Relaxed structures: Cmc21 BaZnF4(010) on F-43m InP(110)

1 cell of BaZnF4(010) on 1 of InP(110), with [100] along [1-10]; the film is strained by +2.1% and −1.2% in the plane and −0.1% along its normal. The learned potential PET-MAD placed the film on the substrate, for up to three pairs of terminations. DFT then relaxed up to 6 Å on each side of the interface, with the rest of the substrate held and the rest of the film rigid, and the same atoms of each slab alone.

The interface (6 Ba, 24 F, 11 In, 11 P and 6 Zn atoms), relaxed in r2SCAN+rVV10:
58
Lattice="4.162 0 0 0 5.886 0 0 0 56" pbc="T T F"
P 2.079 4.235 6.526
In 4.16 5.468 7.187
In 2.084 2.93 8.746
P 0.002 1.466 8.846
P 2.082 4.383 10.88
In 0.002 5.865 10.94
P 0 1.472 12.986
In 2.081 2.943 12.986
In 0 0 15.067
P 2.081 4.415 15.067
P 0 1.472 17.148
In 2.081 2.943 17.148
In 0 0 19.229
P 2.081 4.415 19.229
P 0 1.472 21.31
In 2.081 2.943 21.31
P 2.079 4.404 23.4
In 4.16 5.882 23.388
P 4.158 1.47 25.482
In 2.077 2.948 25.505
In 4.156 5.599 27.3
P 2.075 4.265 27.67
F 4.155 0.808 29.352
F 4.154 3.805 30.195
Ba 2.073 2.371 30.37
Zn 4.154 5.529 31.037
F 2.073 5.636 31.237
F 4.154 1.487 31.958
F 4.153 4.543 32.782
F 2.072 2.699 33.376
Zn 4.153 2.64 33.597
Ba 2.071 5.365 34.419
F 4.152 1.07 34.78
F 4.153 3.833 35.199
F 2.072 0.887 36.628
F 2.072 4.016 37.048
Ba 4.154 2.426 37.409
Zn 2.072 5.583 38.228
F 4.153 5.653 38.415
F 2.072 1.591 39.085
F 2.072 4.53 39.898
F 4.153 2.705 40.574
Zn 2.072 2.639 40.758
Ba 4.153 5.371 41.571
F 2.071 1.07 41.937
F 2.072 3.833 42.355
F 4.153 0.887 43.785
F 4.153 4.016 44.205
Ba 2.073 2.426 44.566
Zn 4.154 5.59 45.373
F 2.073 5.654 45.598
F 4.153 1.556 46.28
F 4.154 4.406 46.947
F 2.071 2.622 47.769
Zn 4.151 2.549 48.039
Ba 2.068 5.279 48.524
F 4.151 0.873 49.018
F 4.152 3.88 49.465

The strained slab of Cmc21 BaZnF4(010) alone (6 Ba, 24 F and 6 Zn atoms), relaxed in r2SCAN+rVV10:
36
Lattice="4.162 0 0 0 5.886 0 0 0 33.6" pbc="T T F"
F 4.147 0.944 6.827
F 4.146 3.818 7.264
Ba 2.063 2.342 7.772
Zn 4.147 5.493 8.243
F 2.067 5.567 8.521
F 4.15 1.457 9.35
F 4.149 4.49 9.998
F 2.069 2.708 10.688
Zn 4.149 2.645 10.927
Ba 2.067 5.38 11.687
F 4.149 1.069 12.088
F 4.151 3.832 12.507
F 2.069 0.886 13.937
F 2.069 4.015 14.357
Ba 4.151 2.425 14.718
Zn 2.07 5.582 15.537
F 4.151 5.652 15.724
F 2.07 1.59 16.394
F 2.07 4.529 17.206
F 4.15 2.704 17.883
Zn 2.069 2.638 18.067
Ba 4.151 5.37 18.879
F 2.068 1.069 19.245
F 2.07 3.832 19.664
F 4.15 0.886 21.093
F 4.15 4.015 21.514
Ba 2.07 2.425 21.875
Zn 4.151 5.589 22.682
F 2.071 5.653 22.907
F 4.151 1.556 23.589
F 4.152 4.405 24.255
F 2.068 2.622 25.077
Zn 4.149 2.548 25.348
Ba 2.065 5.278 25.832
F 4.148 0.872 26.327
F 4.149 3.879 26.773
